Relaxed structures: KTa0.5Nb0.5O3/K0.5Na0.5NbO3 on GdScO3(001)

Each layer is strained to the substrate's lattice, and an alloy is one ordered cell. In a superlattice, the layers' middles were held while the interfaces relaxed.

Bulk KTa0.5Nb0.5O3, strained in its (001) plane, started from a⁻a⁻c⁻ tilts (KTa0.5Nb0.5O3), relaxed in r2SCAN:
{"group": "I4/mmm", "cell": {"a": 5.601, "c": 8.011}, "sites": [["K", "4d", 0, 0.5, 0.25], ["Nb", "2b", 0, 0, 0.5], ["O", "4e", 0, 0, 0.2496], ["O", "8h", 0.25, 0.25, 0], ["Ta", "2a", 0, 0, 0]]}

A superlattice of the two layers (18 K, 6 Na, 18 Nb, 72 O and 6 Ta atoms), relaxed in r2SCAN:
120
Lattice="5.601 0 0 0 5.601 0 0.0005 0 47.9026" pbc="T T T"
Nb 0.002 0 0.002
O 1.395 1.406 0.014
O 4.207 1.406 0.013
Nb 2.803 2.8 0.003
O 1.395 4.194 0.014
O 4.207 4.195 0.014
O 0 0.001 1.99
K 2.801 0 1.992
Na 0.002 2.8 2.006
O 2.801 2.8 1.989
Nb 0 0 3.976
O 1.387 1.413 3.977
O 4.213 1.412 3.978
Nb 2.8 2.8 3.977
O 1.388 4.188 3.975
O 4.213 4.188 3.977
K 2.8 0 5.964
Na 0 2.801 5.966
O 2.799 2.802 5.964
O 0.001 5.599 5.964
O 4.213 1.413 7.949
Nb 0 0 7.952
O 1.388 1.412 7.952
Nb 2.801 2.8 7.952
O 1.388 4.188 7.954
O 4.213 4.189 7.952
K 2.8 0 9.94
O 5.6 0.002 9.94
O 2.802 2.799 9.94
Na 5.6 2.8 9.94
Nb 0 0 11.927
O 1.388 1.412 11.928
O 4.213 1.413 11.93
Nb 2.801 2.8 11.927
O 1.388 4.188 11.925
O 4.213 4.189 11.927
K 2.801 0 13.915
Na 0.001 2.801 13.915
O 2.799 2.802 13.915
O 0.001 5.599 13.915
Nb 0 0 15.906
O 1.388 1.412 15.905
O 4.213 1.412 15.904
Nb 2.801 2.801 15.906
O 1.388 4.189 15.907
O 4.213 4.189 15.905
K 2.801 0 17.894
O 5.6 0.001 17.896
Na 0 2.801 17.893
O 2.802 2.8 17.895
Nb 0 0 19.885
O 1.387 1.413 19.884
O 4.213 1.413 19.884
Nb 2.801 2.801 19.885
O 1.388 4.189 19.883
O 4.214 4.188 19.884
O 0 0 21.875
K 2.801 0 21.868
Na 0 2.801 21.851
O 2.8 2.801 21.873
O 4.207 1.406 23.85
Ta 0 0 23.862
O 1.395 1.406 23.85
Nb 2.801 2.801 23.862
O 1.395 4.196 23.85
O 4.207 4.196 23.85
O 0 0 25.863
K 2.801 0 25.864
K 0 2.801 25.861
O 2.801 2.801 25.87
Nb 0 0 27.871
O 1.401 1.4 27.871
O 4.201 1.4 27.871
Ta 2.801 2.801 27.872
O 1.401 4.201 27.871
O 4.201 4.201 27.871
O 0 0 29.879
K 2.801 0 29.876
K 0 2.801 29.875
O 2.801 2.801 29.872
Ta 0 0 31.881
O 1.4 1.4 31.881
O 4.201 1.4 31.881
Nb 2.801 2.8 31.881
O 1.4 4.201 31.881
O 4.201 4.201 31.881
O 0 0 33.88
K 2.801 0 33.883
K 0 2.801 33.883
O 2.801 2.801 33.887
Nb 0 0 35.886
O 1.401 1.401 35.886
O 4.201 1.4 35.886
Ta 2.801 2.8 35.886
O 1.401 4.201 35.886
O 4.201 4.2 35.886
O 0 0 37.892
K 2.801 0 37.889
K 0 2.8 37.889
O 2.801 2.8 37.886
Ta 0.001 0 39.891
O 1.401 1.4 39.891
O 4.201 1.4 39.892
Nb 2.801 2.8 39.892
O 1.401 4.201 39.891
O 4.202 4.201 39.892
O 0.001 0 41.89
K 2.801 0 41.894
K 0.001 2.8 41.895
O 2.801 2.8 41.898
Nb 0.001 0 43.896
O 1.402 1.4 43.898
O 4.201 1.4 43.898
Ta 2.802 2.8 43.898
O 1.402 4.2 43.898
O 4.201 4.2 43.898
O 0.001 0 45.901
K 2.802 0 45.907
K 0.002 2.8 45.91
O 2.802 2.8 45.897
